Relaxed surfaces of Cu2HgO4 (P-1)

Miller indices refer to the conventional cell with roughly a = 5.5 Å, b = 3.4 Å, c = 5.4 Å, alpha = 88.9°, beta = 104.7°, gamma = 66.1°. A slab's termination, or an adsorbate's site, needn't be the most stable one. Unless it was free, the lattice is the bulk crystal's, which may come from another functional.

A (011) slab (8 Cu, 4 Hg and 16 O atoms), relaxed in r2SCAN+rVV10:
28
Lattice="5.3989 0 0 -2.6455 5.7829 0 0 0 24.4465" pbc="T T F"
O 1.35 4.64 7.136
O -1.348 4.649 7.235
Hg 1.251 2.772 7.923
Cu -0.003 5.635 7.872
Cu 2.703 5.618 7.904
O 3.99 0.871 8.529
O 1.3 0.858 8.625
O 3.103 3.719 10
O 0.406 3.812 9.975
Hg 3.148 1.757 10.721
Cu 1.757 4.642 10.832
Cu -0.945 4.676 10.808
O 0.42 5.635 11.6
O -2.3 5.51 11.669
O -0.67 2.611 12.847
O 2.05 2.736 12.778
Cu 0.695 3.57 13.638
Cu 3.392 3.604 13.615
Hg 4.646 0.706 13.726
O 2.046 4.527 14.447
O -0.656 4.434 14.472
O 1.096 1.605 15.822
O 3.804 1.592 15.918
Cu 2.446 2.628 16.542
Hg -1.501 5.474 16.524
Cu -0.247 2.611 16.574
O 1.098 3.597 17.211
O -1.599 3.606 17.311
